Relaxed surfaces of ScTi2N2 (R-3m)

Miller indices refer to the conventional cell with roughly a = 3.1 Å, c = 21.7 Å. A slab's termination, or an adsorbate's site, needn't be the most stable one. Unless it was free, the lattice is the bulk crystal's, which may come from another functional.

A (0 1 -1 20) slab (22 N, 11 Sc and 22 Ti atoms), relaxed in r2SCAN:
55
Lattice="3.0653 0 0 0 19.1682 0 0 0 28.286" pbc="T T F"
Ti 0 2.029 7.631
N 1.533 3.235 8.158
Ti 1.533 18.721 8.495
N 0 0.75 9.144
Sc 0 4.574 9.119
Ti 0 16.207 9.492
N 1.533 5.946 9.998
Sc 1.533 2.102 10.13
N 1.533 17.411 10.073
Ti 1.533 13.699 10.497
Ti 0 6.986 10.777
N 0 3.438 10.987
N 0 14.914 11.077
Sc 0 18.771 11.067
Ti 0 11.146 11.575
Ti 1.533 4.638 11.735
N 1.533 0.927 12.008
N 1.533 12.412 12.086
Sc 1.533 16.284 12.054
Ti 0 2.162 12.686
Ti 1.533 8.756 12.686
Sc 0 13.798 13.046
N 0 17.617 12.973
N 0 10.019 13.262
Ti 0 6.354 13.614
Ti 1.533 18.842 13.659
N 1.533 15.153 13.945
Sc 1.533 11.376 14.143
N 1.533 7.598 14.341
Ti 1.533 3.91 14.627
Ti 0 16.397 14.672
N 0 12.732 15.024
Sc 0 8.953 15.24
N 0 5.134 15.313
Ti 0 1.421 15.6
Ti 1.533 13.995 15.6
Sc 1.533 6.467 16.232
N 1.533 10.339 16.2
N 1.533 2.656 16.278
Ti 1.533 18.113 16.551
Ti 0 11.605 16.711
Sc 0 3.981 17.219
N 0 7.837 17.209
N 0 0.144 17.299
Ti 0 15.765 17.509
Ti 1.533 9.052 17.789
Sc 1.533 1.481 18.156
N 1.533 5.34 18.213
N 1.533 16.805 18.288
Ti 0 6.544 18.794
N 0 2.833 19.142
Sc 0 18.177 19.167
Ti 1.533 4.03 19.791
N 1.533 0.347 20.128
Ti 0 1.553 20.655

A (0 1 -1 11) slab (28 N, 14 Sc and 28 Ti atoms), relaxed in r2SCAN:
70
Lattice="6.1307 0 0 1.5327 12.2049 0 0 0 26.1105" pbc="T T F"
Sc 6.132 0.398 7.457
N 1.418 1.737 8.045
N 4.714 1.735 8.046
Ti 3.065 7.14 8.318
Ti 6.131 7.132 8.327
Ti 3.067 2.741 8.382
N 1.533 8.426 8.49
N 4.598 8.45 8.486
Ti 6.13 3.006 8.56
Sc 3.076 10.047 9.003
Sc 6.121 10.045 9.004
N 1.533 11.619 9.351
N 4.598 11.556 9.562
Ti 1.593 0.733 9.892
Ti 4.54 0.732 9.892
Ti 1.529 5.071 9.867
Ti 4.602 5.071 9.866
N 3.067 6.443 10.149
N 6.13 6.449 10.166
Sc 1.533 8.005 10.705
Sc 4.598 8.001 10.711
N 3.061 9.527 11.143
N 6.136 9.526 11.144
Ti 3.067 2.894 11.311
Ti 6.129 2.921 11.35
Ti 1.534 10.895 11.491
Ti 4.599 10.873 11.521
N 1.533 4.33 11.714
N 4.597 4.332 11.718
Sc 3.067 5.877 12.293
Sc 6.129 5.886 12.303
N 1.534 7.415 12.829
N 4.597 7.411 12.843
Ti 1.531 0.788 12.949
Ti 4.599 0.79 12.951
Ti 3.064 8.8 13.16
Ti 6.132 8.802 13.161
N 3.066 2.179 13.267
N 6.129 2.174 13.281
Sc 1.534 3.703 13.807
Sc 4.596 3.713 13.817
N 3.066 5.258 14.392
N 6.13 5.259 14.397
Ti 1.532 10.899 14.62
Ti 4.597 10.922 14.589
Ti 1.534 6.668 14.761
Ti 4.597 6.696 14.799
N 1.527 0.064 14.966
N 4.603 0.063 14.967
Sc 3.065 1.589 15.399
Sc 6.13 1.584 15.406
N 1.534 3.141 15.944
N 4.596 3.146 15.962
Ti 3.061 4.519 16.245
Ti 6.135 4.519 16.244
Ti 3.124 8.857 16.218
Ti 6.071 8.856 16.219
N 4.598 10.238 16.548
N 1.532 10.175 16.76
Sc 3.075 11.75 17.107
Sc 6.12 11.747 17.108
N 3.065 1.14 17.624
N 6.13 1.164 17.621
Ti 1.533 6.583 17.55
Ti 4.596 6.849 17.729
Ti 4.598 2.449 17.792
Ti 1.532 2.458 17.784
N 2.949 7.854 18.065
N 6.246 7.852 18.066
Sc 1.531 9.192 18.654

A (0 1 -1 14) slab (16 N, 8 Sc and 16 Ti atoms), relaxed in r2SCAN:
40
Lattice="3.0653 0 0 0 14.4113 0 0 0 26.8206" pbc="T T F"
Ti 0 2.589 7.607
N 1.533 3.867 7.946
Sc 0 5.334 8.694
Ti 1.533 0.272 8.827
N 0 1.553 9.298
N 1.533 6.827 9.358
Ti 0 7.966 9.978
Sc 1.533 3.046 10.066
Ti 0 12.321 10.19
N 1.533 13.627 10.587
N 0 4.496 10.711
Ti 1.533 5.793 11.276
Sc 0 0.718 11.369
Ti 1.533 10.036 11.604
N 0 11.374 11.991
N 1.533 2.172 12.092
Ti 0 3.49 12.587
Sc 1.533 12.837 12.711
Ti 0 7.776 12.866
N 1.533 9.12 13.398
N 0 14.295 13.423
Ti 1.533 1.228 13.955
Sc 0 10.578 14.11
Ti 1.533 5.513 14.234
N 0 6.832 14.728
N 1.533 12.041 14.829
Ti 0 13.379 15.217
Ti 0 3.211 15.545
Sc 1.533 8.285 15.452
N 1.533 4.508 16.11
N 0 9.788 16.234
Ti 1.533 11.094 16.63
Ti 1.533 1.037 16.842
Sc 0 5.958 16.755
N 0 2.176 17.463
N 1.533 7.451 17.522
Ti 0 8.731 17.994
Sc 1.533 3.67 18.127
N 0 5.137 18.875
Ti 1.533 6.414 19.214

A (0 1 -1 23) slab (24 N, 12 Sc and 24 Ti atoms), relaxed in r2SCAN:
60
Lattice="3.0653 0 0 1.5327 21.6433 0 0 0 28.2626" pbc="T T F"
Ti 3.065 1.832 7.636
N 1.533 3.011 8.225
Ti 3.065 20.96 8.377
N 3.065 0.479 9.086
Ti 1.533 18.402 9.247
Sc 3.065 4.298 9.251
N 3.065 19.573 9.888
Sc 1.533 1.778 10.137
Ti 3.065 15.848 10.133
N 1.533 5.624 10.2
N 1.533 17.036 10.765
Sc 1.533 20.88 10.95
Ti 3.065 6.621 11.031
N 3.065 3.069 11.059
Ti 1.533 13.285 11.081
N 3.065 14.485 11.661
Sc 3.065 18.348 11.811
Ti 1.533 4.227 11.867
N 1.533 0.511 11.955
Ti 3.065 10.739 12.047
N 1.533 11.97 12.638
Ti 3.065 1.71 12.693
Sc 1.533 15.82 12.68
N 1.533 19.631 12.796
Ti 1.533 8.299 13.038
Ti 3.065 20.817 13.542
Sc 3.065 13.314 13.638
N 3.065 17.12 13.644
N 3.065 9.528 13.68
Ti 3.065 5.841 13.829
Ti 1.533 18.325 14.434
N 1.533 7.046 14.618
Sc 1.533 10.851 14.624
N 1.533 14.637 14.583
Ti 1.533 3.348 14.721
Ti 3.065 15.866 15.224
N 3.065 4.535 15.466
Ti 3.065 0.812 15.57
Sc 3.065 8.345 15.583
N 3.065 12.196 15.625
Ti 1.533 13.426 16.216
N 1.533 2.011 16.307
Ti 3.065 19.938 16.396
Sc 1.533 5.818 16.451
N 1.533 9.68 16.601
Ti 3.065 10.88 17.181
Ti 1.533 17.544 17.232
N 1.533 21.096 17.203
Sc 3.065 3.285 17.313
N 3.065 7.13 17.498
Sc 1.533 0.744 18.126
Ti 1.533 8.317 18.129
N 3.065 18.541 18.062
N 1.533 4.592 18.375
Ti 3.065 5.764 19.015
Sc 1.533 19.868 19.012
N 3.065 2.043 19.176
Ti 1.533 3.205 19.886
N 3.065 21.155 20.038
Ti 3.065 0.69 20.626

A (0 1 -1 17) slab (18 N, 9 Sc and 18 Ti atoms), relaxed in r2SCAN:
45
Lattice="3.0653 0 0 1.5327 16.7483 0 0 0 27.1052" pbc="T T F"
Ti 3.065 2.269 7.609
N 1.533 3.511 8.057
Ti 3.065 16.603 8.636
Sc 3.065 4.909 8.927
N 3.065 1.094 9.205
N 1.533 6.34 9.719
Ti 1.533 14.16 9.795
Sc 1.533 2.509 10.098
N 3.065 15.4 10.301
Ti 3.065 7.423 10.434
N 3.065 3.899 10.866
Ti 3.065 11.675 11.001
Sc 3.065 0.081 11.202
Ti 1.533 5.141 11.536
N 1.533 12.967 11.451
N 1.533 1.461 12.043
Ti 1.533 9.334 12.233
Sc 3.065 14.4 12.334
Ti 3.065 2.733 12.647
N 3.065 10.631 12.74
N 1.533 15.804 13.159
Ti 3.065 6.981 13.298
Sc 1.533 12.037 13.553
Ti 1.533 0.346 13.807
N 1.533 8.27 13.946
N 3.065 13.444 14.366
Ti 1.533 4.594 14.459
Sc 3.065 9.675 14.771
Ti 1.533 14.741 14.873
N 3.065 5.866 15.063
Ti 3.065 2.186 15.569
N 1.533 11.108 15.654
Sc 1.533 7.245 15.904
Ti 3.065 12.4 16.104
N 1.533 3.427 16.24
Ti 3.065 16.652 16.672
N 3.065 8.675 16.804
Sc 3.065 4.817 17.007
Ti 1.533 9.915 17.311
N 3.065 0.986 17.386
N 1.533 6.233 17.9
Sc 1.533 2.418 18.178
Ti 3.065 7.471 18.469
N 3.065 3.815 19.048
Ti 1.533 5.058 19.496

A (0001) slab (4 N, 2 Sc and 4 Ti atoms), relaxed in r2SCAN:
10
Lattice="3.0653 0 0 -1.5327 2.6547 0 0 0 27.1894" pbc="T T F"
Ti 0 0 7.508
N 1.533 0.885 8.513
Sc 0 1.77 9.923
N 0 0 11.282
Ti 1.533 0.885 12.365
Ti 0 1.77 14.824
N 0 0 15.907
Sc 1.533 0.885 17.267
N 0 1.77 18.677
Ti 0 0 19.681

A (0 1 -1 26) slab (26 N, 13 Sc and 26 Ti atoms), relaxed in r2SCAN:
65
Lattice="3.0653 0 0 0 24.1565 0 0 0 28.2229" pbc="T T F"
Ti 0 1.668 7.64
N 1.533 2.822 8.275
Ti 1.533 23.284 8.283
N 0 0.26 9.037
Ti 0 20.696 9.054
Sc 0 4.068 9.35
N 1.533 21.841 9.74
Ti 1.533 18.113 9.84
Sc 1.533 1.517 10.137
N 1.533 5.355 10.351
N 0 19.274 10.518
Ti 0 15.518 10.695
Sc 0 23.104 10.851
N 0 2.769 11.11
Ti 0 6.317 11.221
N 1.533 16.7 11.313
Ti 1.533 12.977 11.556
Sc 1.533 20.543 11.616
N 1.533 0.179 11.905
Ti 1.533 3.893 11.961
N 0 14.147 12.202
Ti 0 10.402 12.412
Sc 0 17.985 12.385
N 0 21.784 12.649
Ti 0 1.348 12.689
N 1.533 11.599 13.059
Sc 1.533 15.448 13.247
Ti 1.533 7.904 13.291
N 1.533 19.244 13.401
Ti 1.533 22.94 13.441
Ti 0 5.419 13.987
N 0 9.108 13.979
Sc 0 12.916 14.111
N 0 16.724 14.243
Ti 0 20.414 14.236
Ti 1.533 2.893 14.782
N 1.533 6.589 14.822
Ti 1.533 17.928 14.932
Sc 1.533 10.385 14.976
N 1.533 14.234 15.164
Ti 0 0.328 15.534
N 0 4.048 15.573
Sc 0 7.848 15.838
Ti 0 15.431 15.811
N 0 11.686 16.021
N 1.533 1.497 16.317
Ti 1.533 21.939 16.262
Sc 1.533 5.29 16.607
Ti 1.533 12.856 16.667
N 1.533 9.133 16.91
Ti 0 19.515 17.002
N 0 23.064 17.113
Sc 0 2.729 17.371
Ti 0 10.314 17.528
N 0 6.558 17.705
N 1.533 20.478 17.872
Sc 1.533 0.16 18.086
Ti 1.533 7.72 18.383
N 1.533 3.992 18.483
Sc 0 21.765 18.873
N 0 1.416 19.186
Ti 0 5.137 19.169
Ti 1.533 2.548 19.94
N 1.533 23.011 19.948
Ti 0 0.008 20.583
